Relaxed point defects in Zr2Ni3Ge4 (Cmce)

Each is one defect in a periodic cell, named by the atoms that it adds and removes. Nearby atoms may have rearranged, and its site needn't be the most stable one. Unless it was free, the lattice is the bulk crystal's, which may come from another functional.

One Zr vacancy (Ge32Ni24Zr15), relaxed in r2SCAN:
71
Lattice="2.6921 -6.9793 7.0357 2.6921 -6.9793 -7.0357 13.4606 -6.9793 0" pbc="T T T"
Zr 13.451 -12.445 -6.377
Ni 6.731 -10.106 -5.285
Ni 9.43 -10.1 -5.271
Ge 6.715 -7.768 -5.276
Ge 3.992 -7.735 -5.264
Zr 10.778 -12.457 -4.189
Ge 8.077 -11.375 -3.731
Ge 13.539 -11.423 -3.708
Ni 13.457 -13.987 -3.509
Ni 5.381 -7.013 -3.51
Ge 5.389 -9.557 -3.314
Ge 10.785 -9.563 -3.303
Zr 16.145 -15.43 -2.868
Zr 8.086 -8.482 -2.844
Ni 17.509 -17.789 -1.756
Ge 6.729 -13.163 -1.76
Ge 9.426 -13.173 -1.76
Ge 12.117 -13.176 -1.759
Ge 14.835 -13.125 -1.826
Ni 9.415 -10.829 -1.756
Ni 12.121 -10.832 -1.758
Ge 6.721 -6.202 -1.753
Ge 4.008 -6.15 -1.83
Ni 6.71 -10.821 -1.747
Ni 14.782 -10.793 -1.703
Ni 4.054 -3.815 -1.706
Zr 13.467 -15.435 -0.687
Zr 5.382 -8.476 -0.666
Zr 10.77 -8.477 -0.667
Ge 10.791 -16.513 -0.198
Ge 16.155 -16.518 -0.229
Ge 8.069 -9.558 -0.214
Ge 13.44 -9.529 -0.188
Ni 10.761 -13.945 0.012
Ni 2.698 -6.976 -0.023
Ni 8.083 -6.983 0.008
Ni 13.45 -7.011 -0.038
Ge 10.755 -11.377 0.214
Ge 2.695 -4.414 0.208
Ge 8.085 -4.39 0.218
Ge 5.383 -11.44 0.311
Zr 13.463 -12.458 0.662
Zr 8.076 -12.449 0.663
Zr 5.383 -5.481 0.667
Ge 14.811 -14.738 1.747
Ni 1.356 -3.132 1.743
Ni 14.834 -17.084 1.773
Ge 12.113 -14.736 1.758
Ni 4.018 -10.123 1.753
Ni 6.747 -10.128 1.769
Ni 9.393 -10.11 1.773
Ni 12.087 -10.108 1.753
Ge 4.038 -7.765 1.757
Ge 6.734 -7.772 1.767
Ge 9.434 -7.769 1.762
Ge 12.152 -7.729 1.78
Zr 2.69 -5.473 2.846
Zr 10.754 -12.458 2.851
Ge 7.999 -11.429 3.334
Ge 13.456 -11.356 3.293
Ni 13.461 -13.949 3.511
Ni 5.386 -6.958 3.512
Ge 5.38 -9.599 3.715
Ge 10.749 -9.57 3.728
Zr 16.163 -15.465 4.176
Zr 8.062 -8.492 4.19
Ge 12.111 -13.169 5.273
Ge 14.805 -13.157 5.27
Ni 9.421 -10.838 5.283
Ni 12.129 -10.822 5.273
Zr 5.375 -8.473 6.365

One Ni vacancy (Ge32Ni23Zr16), relaxed in r2SCAN:
71
Lattice="2.6921 -6.9793 7.0357 2.6921 -6.9793 -7.0357 13.4606 -6.9793 0" pbc="T T T"
Zr 13.451 -12.443 -6.355
Ge 4.002 -7.674 -5.385
Ni 6.727 -10.107 -5.263
Ni 9.415 -10.105 -5.264
Ge 6.732 -7.768 -5.268
Zr 10.772 -12.453 -4.195
Zr 2.694 -5.463 -4.204
Ge 8.061 -11.397 -3.709
Ge 13.459 -11.382 -3.728
Ni 13.482 -14.006 -3.526
Ni 5.366 -7.018 -3.52
Ge 5.371 -9.563 -3.304
Ge 10.766 -9.567 -3.308
Zr 16.162 -15.47 -2.883
Zr 8.074 -8.494 -2.84
Ge 9.425 -13.175 -1.757
Ge 12.118 -13.203 -1.771
Ge 14.814 -13.199 -1.771
Ni 12.1 -10.871 -1.784
Ni 14.83 -10.87 -1.776
Ni 9.408 -10.841 -1.752
Ge 4.037 -6.204 -1.763
Ge 6.728 -6.201 -1.771
Ni 4.046 -3.867 -1.751
Ni 17.51 -17.867 -1.75
Ni 6.712 -10.883 -1.75
Ge 6.691 -13.262 -1.648
Zr 13.464 -15.469 -0.671
Zr 5.382 -8.487 -0.665
Zr 10.761 -8.495 -0.687
Ge 13.462 -9.587 -0.25
Ge 10.775 -16.539 -0.206
Ge 16.163 -16.547 -0.226
Ge 8.058 -9.57 -0.211
Ni 10.769 -13.947 0.012
Ni 2.692 -6.979 0
Ni 8.076 -6.991 -0.012
Ge 10.787 -11.368 0.211
Ge 2.682 -4.39 0.226
Ge 8.07 -4.398 0.206
Ge 5.383 -11.351 0.25
Zr 13.463 -12.451 0.665
Zr 8.084 -12.443 0.687
Zr 5.381 -5.469 0.671
Ge 12.154 -7.676 1.648
Ni 12.133 -10.055 1.75
Ni 1.334 -3.071 1.75
Ni 14.799 -17.071 1.751
Ge 12.117 -14.737 1.771
Ge 14.808 -14.734 1.763
Ni 4.015 -10.067 1.776
Ni 6.745 -10.067 1.784
Ni 9.437 -10.097 1.752
Ge 9.419 -7.763 1.757
Ge 4.031 -7.738 1.771
Ge 6.727 -7.735 1.771
Zr 10.771 -12.444 2.84
Zr 2.683 -5.468 2.883
Ge 8.079 -11.37 3.308
Ge 13.474 -11.375 3.304
Ni 13.479 -13.92 3.52
Ni 5.363 -6.932 3.526
Ge 5.386 -9.556 3.728
Ge 10.784 -9.54 3.709
Zr 16.151 -15.474 4.204
Zr 8.073 -8.485 4.195
Ge 12.113 -13.17 5.268
Ni 9.43 -10.833 5.264
Ni 12.118 -10.831 5.263
Ge 14.843 -13.264 5.385
Zr 5.394 -8.494 6.355

One Ge vacancy (Ge31Ni24Zr16), relaxed in r2SCAN:
71
Lattice="2.6921 -6.9793 7.0357 2.6921 -6.9793 -7.0357 13.4606 -6.9793 0" pbc="T T T"
Zr 13.427 -12.477 -6.352
Ni 6.738 -10.127 -5.275
Ni 9.416 -10.109 -5.266
Ge 4.01 -7.797 -5.279
Ge 6.715 -7.77 -5.278
Zr 10.726 -12.461 -4.182
Zr 2.683 -5.48 -4.198
Ge 8.064 -11.377 -3.7
Ge 13.428 -11.401 -3.722
Ni 13.418 -13.98 -3.529
Ni 5.359 -7.052 -3.509
Ge 5.393 -9.603 -3.306
Ge 10.75 -9.558 -3.289
Zr 16.139 -15.47 -2.846
Zr 8.068 -8.494 -2.847
Ni 4.019 -3.831 -1.862
Ge 6.732 -13.195 -1.776
Ge 14.804 -13.176 -1.764
Ni 12.102 -10.83 -1.765
Ni 14.852 -10.807 -1.827
Ge 4.031 -6.177 -1.773
Ge 6.707 -6.18 -1.803
Ni 17.501 -17.816 -1.737
Ge 12.114 -13.164 -1.747
Ge 9.414 -13.142 -1.732
Ni 6.737 -10.836 -1.657
Ni 9.362 -10.783 -1.685
Zr 13.458 -15.468 -0.664
Zr 5.361 -8.452 -0.737
Zr 10.754 -8.483 -0.664
Ge 10.753 -16.554 -0.212
Ge 16.161 -16.529 -0.199
Ge 13.465 -9.585 -0.231
Ge 7.946 -9.456 -0.073
Ni 10.769 -13.955 0.014
Ni 13.458 -7.063 -0.031
Ni 2.722 -6.971 0.016
Ni 7.99 -6.952 -0.001
Ge 10.771 -11.383 0.206
Ge 2.716 -4.396 0.179
Ge 8.05 -4.41 0.206
Ge 5.4 -11.379 0.273
Zr 8.04 -12.462 0.678
Zr 13.472 -12.471 0.678
Zr 5.408 -5.487 0.665
Ni 9.415 -10.124 1.732
Ge 4.223 -7.789 1.73
Ge 12.063 -7.765 1.744
Ni 1.346 -3.16 1.747
Ni 14.787 -17.099 1.753
Ge 14.848 -14.753 1.77
Ge 12.122 -14.747 1.766
Ni 4.015 -10.137 1.78
Ni 12.108 -10.112 1.763
Ni 6.722 -8.087 1.762
Ge 9.219 -7.778 1.781
Zr 10.768 -12.46 2.843
Zr 2.706 -5.509 2.833
Ge 8.018 -11.353 3.227
Ge 13.464 -11.384 3.315
Ni 13.463 -13.943 3.521
Ni 5.438 -6.956 3.516
Ge 5.486 -9.461 3.585
Ge 10.742 -9.547 3.714
Zr 16.145 -15.468 4.179
Zr 8.076 -8.437 4.251
Ni 9.397 -10.823 5.248
Ge 12.09 -13.191 5.296
Ge 14.809 -13.172 5.295
Ni 12.101 -10.833 5.28
Zr 5.384 -8.492 6.358
